Relaxed point defects in SrCaO2 (R-3m)

Each is one defect in a periodic cell, named by the atoms that it adds and removes. Nearby atoms may have rearranged, and its site needn't be the most stable one. Unless it was free, the lattice is the bulk crystal's, which may come from another functional.

One O vacancy (Ca16O31Sr16, charge +2), loosely relaxed in r2SCAN:
63
Lattice="7.034 -4.0611 -5.7633 0 8.1221 -5.7633 7.034 4.0611 5.7633" pbc="T T T"
Sr 7.037 4.063 -11.511
O 7.034 2.071 -9.947
O 5.309 5.059 -9.948
O 8.761 5.062 -9.947
Ca 7.038 0.013 -8.648
Ca 10.545 6.089 -8.647
Sr 7.032 1.933 -5.675
Sr 5.188 5.129 -5.676
Sr 8.881 5.133 -5.675
O 7.036 0.027 -4.271
O 5.303 3.065 -4.281
O 8.767 3.064 -4.285
O 3.54 6.08 -4.271
O 7.035 6.064 -4.281
O 10.53 6.081 -4.271
O 3.536 0.002 -4.234
O 10.535 0 -4.234
O 1.768 3.067 -4.235
O 12.303 3.066 -4.234
O 5.267 9.127 -4.235
O 8.803 9.126 -4.235
Ca 7.036 -1.832 -2.996
Ca 1.931 7.011 -2.999
Ca 12.14 7.012 -2.995
Ca 3.528 -2.033 -2.886
Ca 5.25 1.043 -2.871
Ca 8.821 1.044 -2.872
Ca 3.529 4.027 -2.87
Ca 10.543 4.026 -2.872
Ca 7.037 4.064 -2.864
Ca 5.311 7.121 -2.873
Ca 8.757 7.121 -2.872
O 5.317 -1.057 -1.529
O 8.753 -1.055 -1.529
O 3.529 2.038 -1.536
O 7.036 2.027 -1.539
O 10.542 2.039 -1.537
O 1.74 5.139 -1.527
O 5.272 5.082 -1.54
O 8.8 5.083 -1.54
O 12.327 5.134 -1.529
O 3.458 8.111 -1.526
O 7.034 8.113 -1.538
O 10.611 8.112 -1.528
Sr 3.525 0.032 -0.031
Sr 7.035 0.014 0.001
Sr 10.544 0.034 -0.032
Sr 1.791 3.039 -0.034
Sr 12.279 3.038 -0.032
Sr 5.288 3.056 0.014
Sr 8.785 3.055 0.014
Sr 3.531 6.087 0.002
Sr 7.036 6.083 0.014
Sr 10.542 6.089 0.002
Sr 5.301 9.119 -0.034
Sr 8.77 9.12 -0.035
O 7.035 4.064 1.534
Ca 7.036 2.051 2.879
Ca 5.292 5.072 2.878
Ca 8.779 5.072 2.877
O 5.264 3.042 4.258
O 8.806 3.043 4.255
O 7.035 6.11 4.258

One O vacancy (Ca16O31Sr16, charge +1, atomic moments summing to 0.2 μB), loosely relaxed in r2SCAN:
63
Lattice="7.034 -4.0611 -5.7633 0 8.1221 -5.7633 7.034 4.0611 5.7633" pbc="T T T"
Sr 7.035 4.064 -11.515
O 7.036 2.045 -9.982
O 5.288 5.073 -9.98
O 8.783 5.073 -9.981
Sr 3.519 2.033 -5.767
Sr 7.036 1.978 -5.712
Sr 5.228 5.107 -5.71
Sr 8.84 5.105 -5.712
O 7.035 0.009 -4.254
O 5.286 3.054 -4.255
O 8.784 3.054 -4.254
O 3.522 6.092 -4.253
O 7.036 6.085 -4.255
O 10.546 6.091 -4.255
O 3.526 0.005 -4.241
O 10.546 0.004 -4.242
O 1.765 3.054 -4.241
O 12.306 3.054 -4.242
O 5.275 9.134 -4.241
O 8.796 9.133 -4.241
Ca 3.521 -2.029 -2.888
Ca 7.036 -1.906 -2.943
Ca 5.258 1.033 -2.876
Ca 8.813 1.033 -2.876
Ca 3.523 4.04 -2.876
Ca 10.549 4.041 -2.876
Ca 0.001 4.066 -2.889
Ca 7.035 4.064 -2.874
Ca 1.863 7.05 -2.942
Ca 12.206 7.048 -2.944
Ca 5.299 7.119 -2.876
Ca 8.772 7.119 -2.875
O 5.29 -1.028 -1.53
O 8.781 -1.027 -1.529
O 3.523 2.036 -1.534
O 7.036 2.032 -1.531
O 10.548 2.036 -1.534
O 1.753 5.097 -1.53
O 5.275 5.08 -1.531
O 8.795 5.08 -1.531
O 12.318 5.097 -1.53
O 3.499 8.122 -1.53
O 7.035 8.12 -1.534
O 10.573 8.122 -1.53
Sr 3.521 0.022 -0.021
Sr 7.035 0.005 -0.004
Sr 10.551 0.022 -0.021
Sr 1.777 3.042 -0.02
Sr 5.28 3.05 0.004
Sr 12.294 3.041 -0.02
Sr 8.791 3.05 0.005
Sr 3.518 6.095 -0.004
Sr 7.036 6.092 0.004
Sr 5.292 9.129 -0.02
Sr 8.779 9.129 -0.021
O 7.035 4.065 1.524
Ca 3.516 2.032 2.875
Ca 7.036 2.045 2.877
Ca 5.287 5.074 2.878
Ca 8.784 5.074 2.877
O 5.273 3.046 4.245
O 8.797 3.047 4.246
O 7.036 6.098 4.245

One Sr vacancy (Ca16O32Sr15, charge -2), loosely relaxed in r2SCAN:
63
Lattice="7.034 -4.0611 -5.7633 0 8.1221 -5.7633 7.034 4.0611 5.7633" pbc="T T T"
O 7.037 1.939 -9.891
O 5.201 5.12 -9.89
O 8.872 5.119 -9.891
Ca 5.329 3.072 -8.695
Ca 8.746 3.072 -8.694
Ca 7.036 6.031 -8.697
O 7.038 4.061 -7.275
Sr 5.344 -1.13 -5.767
Sr 7.036 2.007 -5.775
Sr 5.26 5.086 -5.774
Sr 8.814 5.086 -5.773
O 3.541 0.003 -4.275
O 10.532 0.001 -4.276
O 1.775 3.06 -4.274
O 12.299 3.059 -4.275
O 5.269 9.116 -4.275
O 8.802 9.117 -4.275
O 7.037 -0.013 -4.24
O 5.283 3.048 -4.236
O 8.789 3.048 -4.236
O 3.509 6.097 -4.242
O 7.036 6.085 -4.237
O 10.566 6.097 -4.241
Ca 3.521 -2.032 -2.887
Ca 5.261 0.983 -2.886
Ca 8.814 0.982 -2.887
Ca 0.003 4.062 -2.887
Ca 3.485 4.06 -2.886
Ca 7.037 4.061 -2.885
Ca 10.589 4.06 -2.887
Ca 5.26 7.136 -2.886
Ca 8.813 7.136 -2.886
O 5.271 -0.997 -1.497
O 8.803 -0.996 -1.496
O 3.509 2.023 -1.532
O 7.037 2.035 -1.536
O 10.566 2.022 -1.533
O 1.776 5.058 -1.498
O 5.282 5.072 -1.534
O 8.79 5.072 -1.535
O 12.298 5.059 -1.498
O 3.541 8.118 -1.498
O 7.036 8.134 -1.532
O 10.532 8.117 -1.498
Sr 3.389 -0.002 -0.006
Sr 7.036 -0.001 -0.004
Sr 10.683 0 -0.004
Sr 1.695 2.93 -0.005
Sr 5.259 3.032 0.002
Sr 8.816 3.033 0.001
Sr 3.518 6.091 -0.004
Sr 7.037 6.113 0.001
Sr 10.554 6.09 -0.005
Sr 5.344 9.249 -0.004
Sr 8.729 9.25 -0.004
O 7.037 4.06 1.501
Ca 3.52 2.03 2.878
Ca 7.037 2.088 2.921
Ca 5.328 5.045 2.922
Ca 8.745 5.045 2.924
O 5.201 3 4.12
O 8.875 2.996 4.116
O 7.035 6.183 4.115

One Sr vacancy (Ca16O32Sr15, charge -1, atomic moments summing to 0.8 μB), loosely relaxed in r2SCAN:
63
Lattice="7.034 -4.0611 -5.7633 0 8.1221 -5.7633 7.034 4.0611 5.7633" pbc="T T T"
O 7.038 1.936 -9.885
O 5.205 5.124 -9.885
O 8.871 5.124 -9.886
Ca 5.314 3.065 -8.677
Ca 8.759 3.066 -8.674
Ca 7.038 6.05 -8.668
O 7.035 4.057 -7.279
Sr 5.335 -1.103 -5.771
Sr 7.038 2.006 -5.764
Sr 5.26 5.088 -5.764
Sr 8.812 5.086 -5.767
O 3.541 -0.005 -4.266
O 10.535 -0.005 -4.263
O 1.767 3.065 -4.265
O 12.303 3.062 -4.268
O 5.265 9.122 -4.268
O 8.807 9.119 -4.271
O 7.037 -0.023 -4.237
O 5.282 3.047 -4.243
O 8.792 3.048 -4.242
O 3.499 6.1 -4.24
O 7.038 6.085 -4.24
O 10.573 6.099 -4.242
Ca 5.267 0.998 -2.886
Ca 8.806 0.998 -2.886
Ca 3.502 4.057 -2.886
Ca 7.036 4.058 -2.886
Ca 10.573 4.058 -2.885
Ca 5.267 7.124 -2.889
Ca 8.807 7.124 -2.888
O 5.266 -0.999 -1.506
O 8.808 -0.998 -1.503
O 3.498 2.017 -1.53
O 7.036 2.033 -1.53
O 10.574 2.017 -1.53
O 1.77 5.059 -1.508
O 5.282 5.074 -1.532
O 8.79 5.073 -1.534
O 12.302 5.061 -1.505
O 3.539 8.122 -1.506
O 7.036 8.14 -1.533
O 10.535 8.121 -1.506
Sr 3.419 -0.003 -0.004
Sr 7.034 -0.003 -0.003
Sr 10.659 -0.003 -0.003
Sr 1.707 2.96 -0.006
Sr 5.258 3.035 -0.008
Sr 8.814 3.037 -0.008
Sr 3.519 6.087 -0.004
Sr 7.038 6.11 -0.006
Sr 10.549 6.09 -0.002
Sr 5.334 9.226 -0.004
Sr 8.742 9.225 -0.005
O 7.035 4.058 1.507
Ca 3.519 2.028 2.878
Ca 10.554 2.027 2.877
Ca 7.038 2.066 2.897
Ca 5.315 5.056 2.9
Ca 8.759 5.055 2.898
Ca 7.034 8.12 2.88
O 5.203 2.997 4.11
O 8.873 2.997 4.109
O 7.038 6.18 4.113

One interstitial O atom (Ca16O33Sr16, charge -2), loosely relaxed in r2SCAN:
65
Lattice="7.034 -4.0611 -5.7633 0 8.1221 -5.7633 7.034 4.0611 5.7633" pbc="T T T"
O 5.212 5.052 -9.991
O 8.415 4.842 -9.864
Ca 5.278 3.028 -8.634
Ca 8.755 3.015 -8.635
Ca 7.005 6.054 -8.634
Ca 10.547 6.064 -8.624
O 6.986 4.019 -7.214
Sr 8.791 5.06 -5.773
Sr 7.062 8.092 -5.782
Sr 10.552 8.107 -5.772
Sr 14.036 8.092 -5.776
Sr 5.289 -1.036 -5.746
Sr 8.787 -1.023 -5.744
Sr 3.516 2.015 -5.744
Sr 7.046 2.005 -5.746
Sr 1.763 5.074 -5.746
Sr 5.271 5.077 -5.745
Sr 3.515 8.095 -5.75
O 3.516 -0.049 -4.278
O 1.731 3.044 -4.277
O 5.304 3.044 -4.279
O 7.023 -0.01 -4.218
O 8.768 3.09 -4.23
O 12.334 3.09 -4.231
O 7.073 6.03 -4.231
O 14.03 6.026 -4.232
O 3.517 6.062 -4.218
O 10.55 6.076 -4.226
O 8.856 9.112 -4.229
O 10.556 0.413 -4.112
O 5.647 8.914 -4.111
Ca 5.272 1.004 -2.89
Ca 8.803 1.036 -2.873
Ca 12.304 1.036 -2.87
Ca 3.52 4.036 -2.892
Ca 7.027 4.043 -2.875
Ca 10.551 4.042 -2.873
Ca 5.312 7.079 -2.876
Ca 8.79 7.092 -2.869
Ca 7.06 10.117 -2.873
Ca 10.549 10.14 -2.879
O 3.521 2.012 -1.856
O 5.275 -1.036 -1.526
O 8.8 -1.035 -1.521
O 7.037 2.019 -1.526
O 10.55 2.065 -1.453
O 1.755 5.06 -1.527
O 5.279 5.062 -1.525
O 8.798 5.062 -1.509
O 12.304 5.062 -1.509
O 3.518 8.113 -1.521
O 7.079 8.081 -1.454
O 10.552 8.1 -1.511
Sr 5.275 3.031 0.024
Sr 8.775 3.026 0.018
Sr 3.517 6.11 -0.017
Sr 7.021 6.064 0.018
Sr 5.275 9.123 -0.009
O 3.509 2.007 0.825
O 7.046 4.053 1.548
Ca 8.8 5.066 2.873
Ca 7.036 8.104 2.884
O 5.269 3.027 4.243
O 8.79 3.026 4.239
O 7.032 6.08 4.24

One interstitial O atom (Ca16O33Sr16, charge -1, atomic moments summing to 0.9 μB), loosely relaxed in r2SCAN:
65
Lattice="7.034 -4.0611 -5.7633 0 8.1221 -5.7633 7.034 4.0611 5.7633" pbc="T T T"
O 7.026 2 -9.997
O 5.256 5.062 -9.998
O 8.485 4.9 -9.92
Ca 5.289 3.038 -8.642
Ca 7.01 6.094 -8.63
Ca 10.592 6.104 -8.487
O 7.02 4.036 -7.256
Sr 8.729 -0.965 -5.811
Sr 7.043 2.024 -5.753
Sr 5.289 5.06 -5.753
Sr 8.79 5.061 -5.751
Sr 3.54 7.998 -5.825
Sr 7.078 8.099 -5.778
Sr 10.56 8.121 -5.748
O 3.514 -0.031 -4.26
O 1.743 3.035 -4.261
O 5.298 3.042 -4.272
O 7.03 0.001 -4.231
O 10.593 0.3 -4.168
O 8.78 3.068 -4.227
O 12.334 3.087 -4.229
O 7.059 6.047 -4.228
O 3.528 6.062 -4.232
O 10.555 6.079 -4.226
O 5.585 9.004 -4.17
O 8.856 9.116 -4.228
Ca 1.778 1.013 -2.895
Ca 5.282 1.023 -2.887
Ca 8.82 1.035 -2.885
Ca 12.312 1.043 -2.885
Ca 3.538 4.04 -2.886
Ca 7.015 4.036 -2.853
Ca 10.55 4.048 -2.87
Ca 1.761 7.07 -2.871
Ca 5.319 7.102 -2.887
Ca 8.793 7.089 -2.87
Ca 7.074 10.119 -2.882
Ca 10.558 10.13 -2.895
O 3.536 2.026 -1.743
O 5.307 -1.042 -1.546
O 8.816 -1.027 -1.515
O 7.014 2.026 -1.507
O 10.546 2.052 -1.477
O 5.274 5.039 -1.508
O 1.765 5.093 -1.547
O 8.799 5.065 -1.516
O 12.313 5.071 -1.516
O 3.53 8.125 -1.513
O 7.062 8.082 -1.476
O 10.56 8.106 -1.515
Sr 8.757 3.032 0.012
Sr 12.305 3.038 0.01
Sr 7.014 6.042 0.013
Sr 3.531 6.112 -0.013
Sr 10.549 6.074 0.009
Sr 5.292 9.125 0.014
Sr 8.792 9.113 0.01
Sr 5.149 2.954 0.09
O 3.21 1.812 0.983
O 7.022 4.038 1.537
Ca 7.035 8.114 2.872
O 8.8 3.018 4.226
O 7.03 6.092 4.229
O 5.294 3.043 4.26
Sr 7.011 4.033 5.715

One interstitial Sr atom (Ca16O32Sr17, charge +2), loosely relaxed in r2SCAN:
65
Lattice="7.034 -4.0611 -5.7633 0 8.1221 -5.7633 7.034 4.0611 5.7633" pbc="T T T"
Sr 7.04 4.065 -11.509
O 7.042 2.024 -9.998
O 8.729 5.04 -10.003
O 5.275 5.087 -9.997
Ca 7.064 0.076 -8.639
Ca 5.277 3.046 -8.645
Ca 8.738 2.975 -8.637
Ca 3.599 6.079 -8.638
Ca 6.946 6.08 -8.636
Ca 10.104 5.835 -8.506
O 7.035 4.061 -7.286
O 12.311 7.107 -7.074
Sr 8.778 -1.015 -5.776
Sr 3.52 2.032 -5.762
Sr 7.032 2.032 -5.763
Sr 10.541 2.04 -5.776
Sr 5.276 5.074 -5.762
Sr 3.511 8.108 -5.776
Sr 7.037 8.108 -5.776
Sr 5.277 -0.979 -5.709
Sr 1.792 5.058 -5.707
Sr 8.764 5.059 -5.709
Sr 12.309 5.069 -5.746
Sr 10.546 8.125 -5.745
O 10.475 0.041 -4.286
O 5.273 9.047 -4.287
O 3.521 -0.007 -4.24
O 7.032 -0.006 -4.238
O 5.277 3.046 -4.22
O 1.755 3.052 -4.24
O 8.797 3.053 -4.239
O 12.307 3.116 -4.243
O 3.51 6.092 -4.237
O 7.043 6.091 -4.238
O 10.543 6.086 -4.231
O 8.854 9.099 -4.244
Ca 5.274 0.963 -2.953
Ca 3.471 4.086 -2.953
Ca 7.078 4.086 -2.951
Ca 1.783 1.029 -2.9
Ca 8.772 1.028 -2.903
Ca 10.517 4.14 -2.871
Ca 8.846 7.037 -2.871
Ca 5.276 7.083 -2.903
Ca 12.307 1.53 -2.743
Ca 7.483 9.892 -2.743
O 3.484 2.012 -1.578
O 7.069 2.009 -1.58
O 5.274 5.117 -1.579
O 5.272 -1.01 -1.53
O 8.743 -1.034 -1.511
O 10.542 2.082 -1.51
O 1.762 5.07 -1.529
O 8.786 5.072 -1.527
O 12.31 5.077 -1.524
O 3.475 8.088 -1.511
O 7.075 8.089 -1.51
O 10.553 8.122 -1.523
Sr 5.278 3.046 -0.51
Sr 8.806 3.047 -0.012
Sr 7.043 6.103 -0.012
O 7.117 4.108 1.482
Sr 5.281 3.045 2.245
O 8.84 3.025 4.252
O 7.04 6.143 4.252

One interstitial Ca atom (Ca17O32Sr16, charge +2), loosely relaxed in r2SCAN:
65
Lattice="7.034 -4.0611 -5.7633 0 8.1221 -5.7633 7.034 4.0611 5.7633" pbc="T T T"
Sr 7.034 4.061 -11.521
O 7.04 2.025 -10.007
O 8.735 5.043 -10.002
O 5.275 5.084 -10.007
Ca 7.059 0.069 -8.638
Ca 5.277 3.047 -8.649
Ca 8.743 2.983 -8.637
Ca 3.59 6.078 -8.638
Ca 6.956 6.079 -8.637
Ca 10.152 5.863 -8.52
O 7.033 4.059 -7.289
O 12.307 7.105 -7.189
Sr 3.521 2.033 -5.763
Sr 7.032 2.033 -5.764
Sr 5.277 5.073 -5.764
Sr 12.309 5.074 -5.757
Sr 10.55 8.122 -5.756
Sr 5.277 -0.976 -5.713
Sr 1.794 5.057 -5.712
Sr 8.761 5.058 -5.713
O 10.554 -0.005 -4.256
O 5.274 9.14 -4.256
O 3.508 -0.005 -4.238
O 7.044 -0.004 -4.236
O 1.749 3.039 -4.238
O 5.278 3.046 -4.224
O 8.803 3.04 -4.237
O 12.308 3.107 -4.24
O 3.519 6.102 -4.236
O 7.035 6.102 -4.237
O 10.546 6.088 -4.24
O 8.845 9.105 -4.24
Ca 1.773 1.023 -2.888
Ca 5.273 0.969 -2.947
Ca 8.783 1.021 -2.892
Ca 3.477 4.082 -2.948
Ca 7.075 4.084 -2.946
Ca 10.524 4.133 -2.871
Ca 8.841 7.047 -2.871
Ca 5.275 7.095 -2.892
Ca 12.308 1.471 -2.757
Ca 7.431 9.923 -2.756
O 3.485 2.012 -1.576
O 7.069 2.009 -1.579
O 5.275 5.116 -1.579
O 5.273 -1.005 -1.524
O 8.745 -1.035 -1.508
O 10.545 2.079 -1.508
O 1.767 5.068 -1.523
O 8.784 5.071 -1.521
O 12.311 5.08 -1.525
O 3.476 8.091 -1.508
O 7.074 8.092 -1.507
O 10.556 8.12 -1.525
Sr 5.278 3.047 -0.465
Sr 3.513 -0.006 -0.007
Sr 7.036 -0.005 -0.008
Sr 1.751 3.044 -0.007
Sr 8.799 3.045 -0.008
Sr 3.514 6.095 -0.008
Sr 7.037 6.097 -0.007
O 7.036 4.061 1.512
Ca 5.278 3.046 2.226
O 8.838 3.024 4.255
O 7.038 6.14 4.254

O in place of one Sr atom (Ca16O33Sr15, charge -2), loosely relaxed in r2SCAN:
64
Lattice="7.034 -4.0611 -5.7633 0 8.1221 -5.7633 7.034 4.0611 5.7633" pbc="T T T"
O 6.029 4.686 -10.614
O 7.085 1.875 -9.882
O 8.967 5.114 -9.877
O 4.998 5.232 -9.694
Ca 5.388 3.032 -8.742
Ca 7.105 6.005 -8.75
O 7.056 4.055 -7.323
Sr 3.538 2.027 -5.784
Sr 7.068 1.998 -5.791
Sr 5.276 5.08 -5.813
Sr 8.845 5.073 -5.791
Sr 1.709 5.17 -5.765
O 3.537 -0.002 -4.278
O 7.046 -0.039 -4.259
O 10.545 -0.002 -4.293
O 1.799 3.042 -4.29
O 5.311 3.037 -4.265
O 8.815 3.039 -4.256
O 12.311 3.055 -4.294
O 3.536 6.085 -4.256
O 7.064 6.072 -4.266
O 10.601 6.108 -4.26
O 5.303 9.111 -4.29
O 8.81 9.129 -4.277
Ca 1.749 7.116 -2.952
Ca 5.275 0.97 -2.9
Ca 8.833 0.973 -2.907
Ca 0.029 4.039 -2.899
Ca 3.514 4.048 -2.905
Ca 7.058 4.052 -2.909
Ca 10.61 4.052 -2.909
Ca 5.29 7.124 -2.907
Ca 8.836 7.138 -2.902
O 3.525 2.017 -1.552
O 7.056 2.024 -1.555
O 5.311 5.06 -1.559
O 8.815 5.065 -1.555
O 7.055 8.126 -1.554
O 5.267 -0.984 -1.499
O 8.829 -1.008 -1.515
O 10.584 2.017 -1.542
O 1.803 5.04 -1.507
O 12.324 5.055 -1.517
O 3.573 8.105 -1.508
O 10.523 8.123 -1.498
Sr 3.419 0.001 -0.004
Sr 7.055 -0.01 -0.023
Sr 10.717 -0.006 -0.034
Sr 1.704 2.898 -0.023
Sr 12.396 2.924 -0.035
Sr 5.27 3.028 -0.018
Sr 8.825 3.029 -0.019
Sr 3.546 6.076 -0.025
Sr 7.052 6.111 -0.019
Sr 5.378 9.255 -0.024
O 7.048 4.058 1.477
Ca 3.561 2.029 2.867
Ca 7.029 2.087 2.904
Ca 10.433 2.104 2.938
Ca 5.353 5.04 2.909
Ca 8.747 5.06 2.906
O 5.216 2.983 4.078
O 8.828 3.028 4.15
O 7.06 6.189 4.07

O in place of one Sr atom (Ca16O33Sr15, charge -4), loosely relaxed in r2SCAN:
64
Lattice="7.034 -4.0611 -5.7633 0 8.1221 -5.7633 7.034 4.0611 5.7633" pbc="T T T"
O 5.26 5.126 -9.899
O 8.812 5.104 -9.91
O 7.059 1.871 -9.462
Ca 5.354 3.071 -8.694
Ca 8.738 3.072 -8.667
Ca 7.03 6.043 -8.676
Ca 10.464 6.039 -8.7
O 7.032 4.098 -7.216
Sr 5.344 -1.133 -5.761
Sr 7.034 2.005 -5.796
Sr 3.507 2.062 -5.771
Sr 5.231 5.111 -5.771
Sr 8.812 5.115 -5.761
Sr 12.372 5.179 -5.732
O 10.438 0.043 -4.377
O 3.592 0.037 -4.333
O 12.303 3.056 -4.257
O 7.029 6.075 -4.253
O 5.209 9.083 -4.308
O 8.902 9.069 -4.337
O 7.03 0.008 -4.233
O 1.771 3.056 -4.248
O 5.289 3.061 -4.238
O 8.778 3.063 -4.236
O 3.513 6.112 -4.212
O 10.556 6.097 -4.217
Ca 1.745 1.011 -2.862
Ca 5.26 0.987 -2.877
Ca 8.821 0.977 -2.878
Ca 12.325 1.06 -2.889
Ca 3.483 4.076 -2.87
Ca 7.031 4.06 -2.873
Ca 10.572 4.08 -2.854
Ca 5.279 7.156 -2.889
Ca 8.809 7.177 -2.886
Ca 10.609 10.102 -2.934
Ca 0.012 3.985 -2.827
O 11.902 -0.875 -1.949
O 2.117 -0.941 -1.826
O 7.036 7.981 -1.585
O 5.322 -0.988 -1.496
O 8.747 -1.004 -1.506
O 3.533 2.051 -1.531
O 7.031 2.052 -1.515
O 10.54 2.064 -1.534
O 5.28 5.06 -1.523
O 8.793 5.057 -1.528
O 3.513 8.128 -1.516
O 10.547 8.125 -1.517
O 1.818 5.018 -1.43
O 12.252 5.027 -1.432
O 6.917 10.705 -0.451
Sr 3.36 -0.009 -0.024
Sr 7.049 0.025 0.032
Sr 10.786 -0.029 -0.041
Sr 1.681 2.913 -0.002
Sr 3.516 6.111 -0.013
Sr 7.048 6.12 -0.01
Sr 8.637 9.36 0.024
Sr 5.248 3.035 0.065
Sr 8.821 3.021 0.053
O 7.044 4.109 1.495
Ca 6.978 2.302 3.215
O 7.029 6.139 4.148

O in place of one Sr atom (Ca16O33Sr15, charge -1, atomic moments summing to 0.9 μB), loosely relaxed in r2SCAN:
64
Lattice="7.034 -4.0611 -5.7633 0 8.1221 -5.7633 7.034 4.0611 5.7633" pbc="T T T"
O 6.065 4.647 -10.652
O 7.067 1.891 -9.874
O 8.946 5.127 -9.873
O 5.065 5.2 -9.749
Ca 5.349 2.993 -8.681
Ca 7.126 6.055 -8.687
O 7.048 4.055 -7.318
Sr 3.53 2.024 -5.775
Sr 7.063 2.005 -5.777
Sr 5.28 5.083 -5.797
Sr 8.831 5.075 -5.781
O 3.55 -0.02 -4.28
O 7.05 -0.042 -4.254
O 10.55 -0.006 -4.285
O 5.302 3.038 -4.262
O 8.814 3.042 -4.256
O 1.791 3.052 -4.287
O 12.319 3.058 -4.287
O 3.522 6.089 -4.257
O 7.061 6.077 -4.256
O 10.601 6.104 -4.255
O 5.297 9.117 -4.286
O 8.828 9.126 -4.284
Ca 5.28 0.985 -2.9
Ca 8.829 0.994 -2.909
Ca 0.038 4.037 -2.91
Ca 10.592 4.047 -2.907
Ca 3.518 4.051 -2.904
Ca 7.05 4.053 -2.901
Ca 1.756 7.119 -2.927
Ca 5.287 7.121 -2.908
Ca 8.828 7.13 -2.901
O 7.056 2.019 -1.553
O 5.304 5.067 -1.556
O 8.815 5.069 -1.557
O 5.279 -1.002 -1.522
O 8.823 -1.005 -1.519
O 3.52 2.012 -1.549
O 10.591 2.012 -1.535
O 1.791 5.05 -1.514
O 12.322 5.056 -1.519
O 3.561 8.11 -1.51
O 7.055 8.131 -1.549
O 10.549 8.116 -1.519
Sr 10.665 -0.026 -0.052
Sr 12.388 2.974 -0.052
Sr 3.429 -0.007 -0.014
Sr 7.047 -0.009 -0.013
Sr 1.721 2.93 -0.021
Sr 5.277 3.031 -0.023
Sr 8.82 3.036 -0.024
Sr 3.545 6.076 -0.023
Sr 7.054 6.102 -0.022
Sr 5.36 9.236 -0.026
Sr 8.755 9.227 -0.02
O 7.05 4.056 1.489
Ca 3.567 2.017 2.858
Ca 7.045 2.075 2.896
Ca 10.452 2.089 2.929
Ca 5.333 5.047 2.888
Ca 8.764 5.051 2.894
O 5.202 2.987 4.082
O 8.845 3.022 4.138
O 7.052 6.202 4.075

O in place of one Sr atom (Ca16O33Sr15, charge -3, atomic moments summing to 0.9 μB), loosely relaxed in r2SCAN:
64
Lattice="7.034 -4.0611 -5.7633 0 8.1221 -5.7633 7.034 4.0611 5.7633" pbc="T T T"
O 8.835 5.084 -9.917
O 5.242 5.167 -9.86
O 7.111 1.866 -9.662
Ca 5.393 3.067 -8.75
Ca 8.762 3.074 -8.655
Ca 7.035 6.044 -8.682
O 7.031 4.075 -7.246
Sr 5.35 -1.117 -5.757
Sr 7.039 2.01 -5.777
Sr 3.512 2.067 -5.776
Sr 5.221 5.102 -5.783
Sr 8.793 5.11 -5.758
Sr 10.883 8.068 -5.795
Sr 12.295 5.063 -5.748
O 3.57 0.033 -4.292
O 10.47 0.009 -4.341
O 12.301 3.03 -4.256
O 1.771 3.068 -4.268
O 5.248 9.085 -4.296
O 8.9 9.079 -4.301
O 7.038 0.004 -4.229
O 5.291 3.061 -4.238
O 8.792 3.059 -4.23
O 3.495 6.106 -4.233
O 7.028 6.085 -4.237
O 10.564 6.073 -4.224
Ca 10.467 -2.072 -2.941
Ca 5.27 0.995 -2.875
Ca 8.83 0.973 -2.873
Ca 3.479 4.069 -2.894
Ca 7.036 4.063 -2.874
Ca 5.28 7.142 -2.903
Ca 8.833 7.179 -2.886
Ca 10.583 10.122 -2.903
Ca 1.745 1.001 -2.85
Ca 0.019 4.01 -2.841
Ca 10.572 4.071 -2.849
O 1.983 -1.011 -1.721
O 5.315 -0.979 -1.488
O 8.794 -1.011 -1.507
O 3.527 2.04 -1.531
O 7.049 2.045 -1.521
O 10.575 2.031 -1.526
O 1.797 5.028 -1.456
O 12.287 5.05 -1.47
O 5.287 5.075 -1.526
O 8.798 5.062 -1.525
O 3.507 8.107 -1.512
O 7.028 8.099 -1.545
O 10.528 8.132 -1.509
O 6.489 11.06 -0.304
Sr 3.418 0.002 -0.017
Sr 7.078 0.02 0.029
Sr 1.676 2.906 -0.007
Sr 5.27 3.03 0.046
Sr 8.837 3.006 0.044
Sr 3.504 6.073 -0.007
Sr 7.066 6.109 -0.01
Sr 8.585 9.415 0.008
O 7.06 4.081 1.51
Ca 5.313 5.111 2.875
Ca 6.99 2.234 3.138
O 5.006 3.077 3.821
O 7.032 6.153 4.126

O in place of one Ca atom (Ca15O33Sr16, charge +2), loosely relaxed in r2SCAN:
64
Lattice="7.034 -4.0611 -5.7633 0 8.1221 -5.7633 7.034 4.0611 5.7633" pbc="T T T"
Sr 7.015 4.051 -11.487
O 7.047 2.024 -9.98
O 5.277 5.095 -9.98
O 8.791 5.078 -9.972
Ca 8.803 3.031 -8.605
Ca 5.279 3.051 -8.622
Ca 3.513 6.082 -8.634
Ca 7.025 6.107 -8.604
Ca 10.495 6.06 -8.564
O 7.037 4.063 -7.258
Sr 8.746 -1.02 -5.747
Sr 7.066 2.067 -5.691
Sr 5.327 5.09 -5.682
Sr 8.745 5.055 -5.658
Sr 12.309 5.072 -5.747
Sr 3.489 8.087 -5.747
Sr 10.546 8.128 -5.745
O 5.097 2.941 -4.357
O 9.035 2.917 -4.382
O 7.043 6.373 -4.383
O 3.475 0 -4.236
O 7.008 0.044 -4.182
O 10.522 0.011 -4.21
O 1.734 3.01 -4.239
O 3.541 6.052 -4.181
O 10.548 6.091 -4.23
O 5.267 9.113 -4.208
Ca 8.874 1.03 -2.958
Ca 5.331 7.175 -2.965
Ca 5.153 1.004 -2.938
Ca 3.441 3.96 -2.94
Ca 10.549 4.04 -2.916
Ca 14.057 4.064 -2.876
Ca 8.772 7.124 -2.919
Ca 12.318 1.029 -2.842
Ca 7.05 10.156 -2.844
O 6.684 3.839 -2.21
O 5.574 4.615 -1.651
O 6.802 2.502 -1.624
O 5.266 -0.955 -1.522
O 8.782 -0.965 -1.521
O 3.493 2.019 -1.498
O 10.501 2.045 -1.52
O 1.807 5.04 -1.521
O 12.35 5.063 -1.529
O 8.96 5.171 -1.473
O 3.552 8.089 -1.519
O 7.021 8.072 -1.518
O 10.559 8.166 -1.527
Sr 10.569 6.104 -0.055
Sr 7.039 0.076 -0.049
Sr 8.803 3.111 0.01
Sr 12.298 3.055 0.005
Sr 3.582 6.062 -0.049
Sr 7.094 6.063 -0.002
Sr 8.792 9.126 0.003
Sr 5.139 2.969 0.224
O 8.778 1.084 1.491
O 6.994 4.041 1.519
O 5.327 7.059 1.487
Ca 8.747 5.052 2.907
O 5.268 3.043 4.245
O 8.774 3.037 4.262
O 7.013 6.083 4.26
